Crystal record: Ca4N2HI (R-3m)

This crystal was modelled from Sr4N2HCl (R-3m; itself a constructed crystal) by replacing Sr by Ca, then replacing Cl by I.

r2SCAN: meta-GGA DFT (our DFT code), gave the structure
HSE06: hybrid DFT (our DFT code), at the r2SCAN geometry
PBEsol: plane-wave DFT (our DFT code), relaxed for itself
r2SCAN+SOC: meta-GGA DFT (our DFT code), relaxed for itself

Computing times, on virtual CPUs of a shared AMD EPYC server
Method | k-points | One run
r2SCAN (our DFT code) | 8×8×8 | 52 s on 1 CPU
PBEsol (our DFT code) | 8×8×8 | 36 s on 1 CPU
r2SCAN+SOC (our DFT code) | 8×8×8 | 52 s on 2 CPUs
TASK (VASP) | 8×8×8 | not given
HSE06 (our DFT code) | 5×5×5 | 37 s on 2 CPUs
HSE12 (our DFT code) | 5×5×5 | 48 s on 2 CPUs
One run is the wall time to compute the 8-atom cell from scratch, at fixed geometry with those k-points, plus any analysis of its bands, orbitals and charges, which differs between methods.

The formation energy's elemental references include the I2 molecule.

The crystal is trigonal, R-3m (No. 166, hexagonal axes), with a = 3.698 Å, c = 39.165 Å. Its sites are H 3a (0, 0, 0); N 6c (0, 0, 0.2606); I 3b (0, 0, 1/2); Ca 6c (0, 0, 0.1037), 6c (0, 0, 0.3752).

Band gap (eV): r2SCAN gives 2.54, HSE06 gives 3.05, PBEsol gives 2.00, r2SCAN+SOC gives 2.30
Formation energy (eV/atom): r2SCAN gives −1.174, PBEsol gives −1.093, r2SCAN+SOC gives −1.170
Volume per atom (Å³): r2SCAN gives 19.33, PBEsol gives 18.75, r2SCAN+SOC gives 19.33
Mean static permittivity: r2SCAN gives 15.1, PBEsol gives 16.2
Bulk modulus (GPa): PBEsol gives 55
Harmonic-mean electron mass (m_e): r2SCAN gives 0.767, PBEsol gives 0.700, r2SCAN+SOC gives 0.769
Harmonic-mean hole mass (m_e): r2SCAN gives 0.75, PBEsol gives 0.54, r2SCAN+SOC gives 0.52

In r2SCAN the gap is indirect; the valence edge is mainly N p and I p. mBJ in the program VASP has no result, as it failed a test of convergence.

At 0 K, r2SCAN finds no imaginary vibration at the zone centre.